Relaxed surfaces of Zn3Ni11Pt20Cu4Au4 (Cmmm)

Miller indices refer to the conventional cell with roughly a = 76.4 Å, b = 3.9 Å, c = 3.9 Å. A slab's termination, or an adsorbate's site, needn't be the most stable one. Unless it was free, the lattice is the bulk crystal's, which may come from another functional.

A (100) slab (4 Au, 4 Cu, 11 Ni, 20 Pt and 3 Zn atoms, net moment 13.9 μB), relaxed in RPBE:
42
Lattice="3.9455 0 0 0 3.9483 0 0 0 51.151" pbc="T T F"
Au 0 0 7.126
Au 1.973 1.974 7.13
Pt 1.973 0 9.316
Pt 0 1.974 9.316
Ni 0 0 11.062
Ni 1.973 1.974 11.055
Pt 1.973 0 12.818
Pt 0 1.974 12.818
Cu 0 0 14.666
Cu 1.973 1.974 14.669
Pt 1.973 0 16.51
Pt 0 1.974 16.51
Zn 0 0 18.32
Ni 1.973 1.974 18.324
Pt 1.973 0 20.165
Pt 0 1.974 20.165
Ni 0 0 21.949
Ni 1.973 1.974 21.949
Pt 1.973 0 23.734
Pt 0 1.974 23.734
Zn 0 0 25.575
Ni 1.973 1.974 25.575
Pt 1.973 0 27.417
Pt 0 1.974 27.417
Ni 0 0 29.202
Ni 1.973 1.974 29.202
Pt 1.973 0 30.986
Pt 0 1.974 30.986
Zn 0 0 32.831
Ni 1.973 1.974 32.827
Pt 1.973 0 34.641
Pt 0 1.974 34.641
Cu 0 0 36.485
Cu 1.973 1.974 36.482
Pt 1.973 0 38.333
Pt 0 1.974 38.333
Ni 0 0 40.089
Ni 1.973 1.974 40.096
Pt 1.973 0 41.835
Pt 0 1.974 41.835
Au 0 0 44.025
Au 1.973 1.974 44.021

A (100) slab with O added as an adsorbate (8 Au, 8 Cu, 22 Ni, 1 O, 40 Pt and 6 Zn atoms, net moment 28.9 μB), relaxed in RPBE with the first 76 atoms held:
85
Lattice="3.9455 3.9483 0 -3.9455 3.9483 0 0 0 51.151" pbc="T T F"
Au 0 0 5.876
Au -1.973 1.974 5.88
Au 1.973 1.974 5.88
Au 0 3.948 5.876
Pt 0 1.974 8.066
Pt -1.973 3.948 8.066
Pt 1.973 3.948 8.066
Pt 0 5.922 8.066
Ni 0 0 9.812
Ni -1.973 1.974 9.805
Ni 1.973 1.974 9.805
Ni 0 3.948 9.812
Pt 0 1.974 11.568
Pt -1.973 3.948 11.568
Pt 1.973 3.948 11.568
Pt 0 5.922 11.568
Cu 0 0 13.416
Cu -1.973 1.974 13.419
Cu 1.973 1.974 13.419
Cu 0 3.948 13.416
Pt 0 1.974 15.26
Pt -1.973 3.948 15.26
Pt 1.973 3.948 15.26
Pt 0 5.922 15.26
Zn 0 0 17.07
Ni -1.973 1.974 17.074
Ni 1.973 1.974 17.074
Zn 0 3.948 17.07
Pt 0 1.974 18.915
Pt -1.973 3.948 18.915
Pt 1.973 3.948 18.915
Pt 0 5.922 18.915
Ni 0 0 20.699
Ni -1.973 1.974 20.699
Ni 1.973 1.974 20.699
Ni 0 3.948 20.699
Pt 0 1.974 22.484
Pt -1.973 3.948 22.484
Pt 1.973 3.948 22.484
Pt 0 5.922 22.484
Zn 0 0 24.325
Ni -1.973 1.974 24.325
Ni 1.973 1.974 24.325
Zn 0 3.948 24.325
Pt 0 1.974 26.167
Pt -1.973 3.948 26.167
Pt 1.973 3.948 26.167
Pt 0 5.922 26.167
Ni 0 0 27.952
Ni -1.973 1.974 27.952
Ni 1.973 1.974 27.952
Ni 0 3.948 27.952
Pt 0 1.974 29.736
Pt -1.973 3.948 29.736
Pt 1.973 3.948 29.736
Pt 0 5.922 29.736
Zn 0 0 31.581
Ni -1.973 1.974 31.577
Ni 1.973 1.974 31.577
Zn 0 3.948 31.581
Pt 0 1.974 33.391
Pt -1.973 3.948 33.391
Pt 1.973 3.948 33.391
Pt 0 5.922 33.391
Cu 0 0 35.235
Cu -1.973 1.974 35.232
Cu 1.973 1.974 35.232
Cu 0 3.948 35.235
Pt 0 1.974 37.083
Pt -1.973 3.948 37.083
Pt 1.973 3.948 37.083
Pt 0 5.922 37.083
Ni 0 0 38.839
Ni -1.973 1.974 38.846
Ni 1.973 1.974 38.846
Ni 0 3.948 38.839
Pt -1.973 3.948 40.546
Pt -0.003 1.975 40.585
Pt 1.973 3.933 40.6
Pt 0.003 5.923 40.585
Au 1.973 5.671 42.749
Au 1.973 2.362 42.8
Au -3.69 3.943 42.906
Au -0.256 3.943 42.906
O -1.973 4.636 44.105

A (100) slab with O added as an adsorbate (8 Au, 8 Cu, 22 Ni, 1 O, 40 Pt and 6 Zn atoms, net moment 28.9 μB), relaxed in RPBE with the first 76 atoms held:
85
Lattice="3.9455 3.9483 0 -3.9455 3.9483 0 0 0 51.151" pbc="T T F"
Au 0 0 5.876
Au -1.973 1.974 5.88
Au 1.973 1.974 5.88
Au 0 3.948 5.876
Pt 0 1.974 8.066
Pt -1.973 3.948 8.066
Pt 1.973 3.948 8.066
Pt 0 5.922 8.066
Ni 0 0 9.812
Ni -1.973 1.974 9.805
Ni 1.973 1.974 9.805
Ni 0 3.948 9.812
Pt 0 1.974 11.568
Pt -1.973 3.948 11.568
Pt 1.973 3.948 11.568
Pt 0 5.922 11.568
Cu 0 0 13.416
Cu -1.973 1.974 13.419
Cu 1.973 1.974 13.419
Cu 0 3.948 13.416
Pt 0 1.974 15.26
Pt -1.973 3.948 15.26
Pt 1.973 3.948 15.26
Pt 0 5.922 15.26
Zn 0 0 17.07
Ni -1.973 1.974 17.074
Ni 1.973 1.974 17.074
Zn 0 3.948 17.07
Pt 0 1.974 18.915
Pt -1.973 3.948 18.915
Pt 1.973 3.948 18.915
Pt 0 5.922 18.915
Ni 0 0 20.699
Ni -1.973 1.974 20.699
Ni 1.973 1.974 20.699
Ni 0 3.948 20.699
Pt 0 1.974 22.484
Pt -1.973 3.948 22.484
Pt 1.973 3.948 22.484
Pt 0 5.922 22.484
Zn 0 0 24.325
Ni -1.973 1.974 24.325
Ni 1.973 1.974 24.325
Zn 0 3.948 24.325
Pt 0 1.974 26.167
Pt -1.973 3.948 26.167
Pt 1.973 3.948 26.167
Pt 0 5.922 26.167
Ni 0 0 27.952
Ni -1.973 1.974 27.952
Ni 1.973 1.974 27.952
Ni 0 3.948 27.952
Pt 0 1.974 29.736
Pt -1.973 3.948 29.736
Pt 1.973 3.948 29.736
Pt 0 5.922 29.736
Zn 0 0 31.581
Ni -1.973 1.974 31.577
Ni 1.973 1.974 31.577
Zn 0 3.948 31.581
Pt 0 1.974 33.391
Pt -1.973 3.948 33.391
Pt 1.973 3.948 33.391
Pt 0 5.922 33.391
Cu 0 0 35.235
Cu -1.973 1.974 35.232
Cu 1.973 1.974 35.232
Cu 0 3.948 35.235
Pt 0 1.974 37.083
Pt -1.973 3.948 37.083
Pt 1.973 3.948 37.083
Pt 0 5.922 37.083
Ni 0 0 38.839
Ni -1.973 1.974 38.846
Ni 1.973 1.974 38.846
Ni 0 3.948 38.839
Pt 0 1.973 40.527
Pt -1.971 3.949 40.548
Pt 1.971 3.949 40.548
Pt 0 5.927 40.741
Au 0 3.959 42.783
Au -1.963 5.916 42.786
Au 1.963 5.916 42.786
Au 0 7.867 42.801
O 0 1.924 43.971

A (100) slab (8 Au, 8 Cu, 22 Ni, 40 Pt and 6 Zn atoms, net moment 28.7 μB), relaxed in RPBE with the first 76 atoms held:
84
Lattice="3.9455 3.9483 0 -3.9455 3.9483 0 0 0 51.151" pbc="T T F"
Au 0 0 5.876
Au -1.973 1.974 5.88
Au 1.973 1.974 5.88
Au 0 3.948 5.876
Pt 0 1.974 8.066
Pt -1.973 3.948 8.066
Pt 1.973 3.948 8.066
Pt 0 5.922 8.066
Ni 0 0 9.812
Ni -1.973 1.974 9.805
Ni 1.973 1.974 9.805
Ni 0 3.948 9.812
Pt 0 1.974 11.568
Pt -1.973 3.948 11.568
Pt 1.973 3.948 11.568
Pt 0 5.922 11.568
Cu 0 0 13.416
Cu -1.973 1.974 13.419
Cu 1.973 1.974 13.419
Cu 0 3.948 13.416
Pt 0 1.974 15.26
Pt -1.973 3.948 15.26
Pt 1.973 3.948 15.26
Pt 0 5.922 15.26
Zn 0 0 17.07
Ni -1.973 1.974 17.074
Ni 1.973 1.974 17.074
Zn 0 3.948 17.07
Pt 0 1.974 18.915
Pt -1.973 3.948 18.915
Pt 1.973 3.948 18.915
Pt 0 5.922 18.915
Ni 0 0 20.699
Ni -1.973 1.974 20.699
Ni 1.973 1.974 20.699
Ni 0 3.948 20.699
Pt 0 1.974 22.484
Pt -1.973 3.948 22.484
Pt 1.973 3.948 22.484
Pt 0 5.922 22.484
Zn 0 0 24.325
Ni -1.973 1.974 24.325
Ni 1.973 1.974 24.325
Zn 0 3.948 24.325
Pt 0 1.974 26.167
Pt -1.973 3.948 26.167
Pt 1.973 3.948 26.167
Pt 0 5.922 26.167
Ni 0 0 27.952
Ni -1.973 1.974 27.952
Ni 1.973 1.974 27.952
Ni 0 3.948 27.952
Pt 0 1.974 29.736
Pt -1.973 3.948 29.736
Pt 1.973 3.948 29.736
Pt 0 5.922 29.736
Zn 0 0 31.581
Ni -1.973 1.974 31.577
Ni 1.973 1.974 31.577
Zn 0 3.948 31.581
Pt 0 1.974 33.391
Pt -1.973 3.948 33.391
Pt 1.973 3.948 33.391
Pt 0 5.922 33.391
Cu 0 0 35.235
Cu -1.973 1.974 35.232
Cu 1.973 1.974 35.232
Cu 0 3.948 35.235
Pt 0 1.974 37.083
Pt -1.973 3.948 37.083
Pt 1.973 3.948 37.083
Pt 0 5.922 37.083
Ni 0 0 38.839
Ni -1.973 1.974 38.846
Ni 1.973 1.974 38.846
Ni 0 3.948 38.839
Pt 0 1.975 40.581
Pt -1.973 3.949 40.581
Pt 1.973 3.949 40.581
Pt 0 5.923 40.581
Au 1.973 1.987 42.765
Au -3.937 3.952 42.768
Au -0.008 3.952 42.768
Au 1.973 5.918 42.765

A (100) slab with O2H added as an adsorbate (8 Au, 8 Cu, 1 H, 22 Ni, 2 O, 40 Pt and 6 Zn atoms, net moment 28.8 μB), relaxed in RPBE with the first 76 atoms held:
87
Lattice="3.9455 3.9483 0 -3.9455 3.9483 0 0 0 51.151" pbc="T T F"
Au 0 0 5.876
Au -1.973 1.974 5.88
Au 1.973 1.974 5.88
Au 0 3.948 5.876
Pt 0 1.974 8.066
Pt -1.973 3.948 8.066
Pt 1.973 3.948 8.066
Pt 0 5.922 8.066
Ni 0 0 9.812
Ni -1.973 1.974 9.805
Ni 1.973 1.974 9.805
Ni 0 3.948 9.812
Pt 0 1.974 11.568
Pt -1.973 3.948 11.568
Pt 1.973 3.948 11.568
Pt 0 5.922 11.568
Cu 0 0 13.416
Cu -1.973 1.974 13.419
Cu 1.973 1.974 13.419
Cu 0 3.948 13.416
Pt 0 1.974 15.26
Pt -1.973 3.948 15.26
Pt 1.973 3.948 15.26
Pt 0 5.922 15.26
Zn 0 0 17.07
Ni -1.973 1.974 17.074
Ni 1.973 1.974 17.074
Zn 0 3.948 17.07
Pt 0 1.974 18.915
Pt -1.973 3.948 18.915
Pt 1.973 3.948 18.915
Pt 0 5.922 18.915
Ni 0 0 20.699
Ni -1.973 1.974 20.699
Ni 1.973 1.974 20.699
Ni 0 3.948 20.699
Pt 0 1.974 22.484
Pt -1.973 3.948 22.484
Pt 1.973 3.948 22.484
Pt 0 5.922 22.484
Zn 0 0 24.325
Ni -1.973 1.974 24.325
Ni 1.973 1.974 24.325
Zn 0 3.948 24.325
Pt 0 1.974 26.167
Pt -1.973 3.948 26.167
Pt 1.973 3.948 26.167
Pt 0 5.922 26.167
Ni 0 0 27.952
Ni -1.973 1.974 27.952
Ni 1.973 1.974 27.952
Ni 0 3.948 27.952
Pt 0 1.974 29.736
Pt -1.973 3.948 29.736
Pt 1.973 3.948 29.736
Pt 0 5.922 29.736
Zn 0 0 31.581
Ni -1.973 1.974 31.577
Ni 1.973 1.974 31.577
Zn 0 3.948 31.581
Pt 0 1.974 33.391
Pt -1.973 3.948 33.391
Pt 1.973 3.948 33.391
Pt 0 5.922 33.391
Cu 0 0 35.235
Cu -1.973 1.974 35.232
Cu 1.973 1.974 35.232
Cu 0 3.948 35.235
Pt 0 1.974 37.083
Pt -1.973 3.948 37.083
Pt 1.973 3.948 37.083
Pt 0 5.922 37.083
Ni 0 0 38.839
Ni -1.973 1.974 38.846
Ni 1.973 1.974 38.846
Ni 0 3.948 38.839
Pt -0.001 1.962 40.577
Pt -1.984 3.949 40.57
Pt 1.99 3.947 40.589
Pt -0.003 5.937 40.58
Au -1.987 2.002 42.701
Au 0.011 3.95 42.739
Au -2.006 5.878 42.717
Au 3.873 3.924 42.932
O -3.723 3.946 45.07
O -0.67 0.872 45.758
H 2.57 4.205 46.05

A (100) slab with O2H added as an adsorbate (8 Au, 8 Cu, 1 H, 22 Ni, 2 O, 40 Pt and 6 Zn atoms, net moment 28.9 μB), relaxed in RPBE with the first 76 atoms held:
87
Lattice="3.9455 3.9483 0 -3.9455 3.9483 0 0 0 51.151" pbc="T T F"
Au 0 0 5.876
Au -1.973 1.974 5.88
Au 1.973 1.974 5.88
Au 0 3.948 5.876
Pt 0 1.974 8.066
Pt -1.973 3.948 8.066
Pt 1.973 3.948 8.066
Pt 0 5.922 8.066
Ni 0 0 9.812
Ni -1.973 1.974 9.805
Ni 1.973 1.974 9.805
Ni 0 3.948 9.812
Pt 0 1.974 11.568
Pt -1.973 3.948 11.568
Pt 1.973 3.948 11.568
Pt 0 5.922 11.568
Cu 0 0 13.416
Cu -1.973 1.974 13.419
Cu 1.973 1.974 13.419
Cu 0 3.948 13.416
Pt 0 1.974 15.26
Pt -1.973 3.948 15.26
Pt 1.973 3.948 15.26
Pt 0 5.922 15.26
Zn 0 0 17.07
Ni -1.973 1.974 17.074
Ni 1.973 1.974 17.074
Zn 0 3.948 17.07
Pt 0 1.974 18.915
Pt -1.973 3.948 18.915
Pt 1.973 3.948 18.915
Pt 0 5.922 18.915
Ni 0 0 20.699
Ni -1.973 1.974 20.699
Ni 1.973 1.974 20.699
Ni 0 3.948 20.699
Pt 0 1.974 22.484
Pt -1.973 3.948 22.484
Pt 1.973 3.948 22.484
Pt 0 5.922 22.484
Zn 0 0 24.325
Ni -1.973 1.974 24.325
Ni 1.973 1.974 24.325
Zn 0 3.948 24.325
Pt 0 1.974 26.167
Pt -1.973 3.948 26.167
Pt 1.973 3.948 26.167
Pt 0 5.922 26.167
Ni 0 0 27.952
Ni -1.973 1.974 27.952
Ni 1.973 1.974 27.952
Ni 0 3.948 27.952
Pt 0 1.974 29.736
Pt -1.973 3.948 29.736
Pt 1.973 3.948 29.736
Pt 0 5.922 29.736
Zn 0 0 31.581
Ni -1.973 1.974 31.577
Ni 1.973 1.974 31.577
Zn 0 3.948 31.581
Pt 0 1.974 33.391
Pt -1.973 3.948 33.391
Pt 1.973 3.948 33.391
Pt 0 5.922 33.391
Cu 0 0 35.235
Cu -1.973 1.974 35.232
Cu 1.973 1.974 35.232
Cu 0 3.948 35.235
Pt 0 1.974 37.083
Pt -1.973 3.948 37.083
Pt 1.973 3.948 37.083
Pt 0 5.922 37.083
Ni 0 0 38.839
Ni -1.973 1.974 38.846
Ni 1.973 1.974 38.846
Ni 0 3.948 38.839
Pt 0.003 1.972 40.565
Pt 1.988 3.938 40.601
Pt -1.979 3.954 40.564
Pt -0.01 5.934 40.583
Au -0.006 3.96 42.718
Au 1.958 5.936 42.706
Au 1.969 1.992 42.789
Au 3.899 3.936 42.821
O -2.848 4.744 44.667
O 0.328 1.652 45.557
H -0.214 0.986 46.025
